Relaxed surfaces of NbCrN (P4/nmm)

Miller indices refer to the conventional cell with roughly a = 3.0 Å, c = 7.3 Å. A slab's termination, or an adsorbate's site, needn't be the most stable one. Unless it was free, the lattice is the bulk crystal's, which may come from another functional.

A (001) slab (4 Cr, 4 N and 4 Nb atoms), relaxed in PBEsol:
12
Lattice="2.9993 0 0 0 2.9993 0 0 0 27.291" pbc="T T F"
N 0.75 0.75 7.382
Nb 2.249 2.249 7.698
Cr 0.75 0.75 9.406
Cr 2.249 2.249 10.635
Nb 0.75 0.75 12.381
N 2.249 2.249 12.633
N 0.75 0.75 14.658
Nb 2.249 2.249 14.91
Cr 0.75 0.75 16.656
Cr 2.249 2.249 17.885
Nb 0.75 0.75 19.593
N 2.249 2.249 19.909
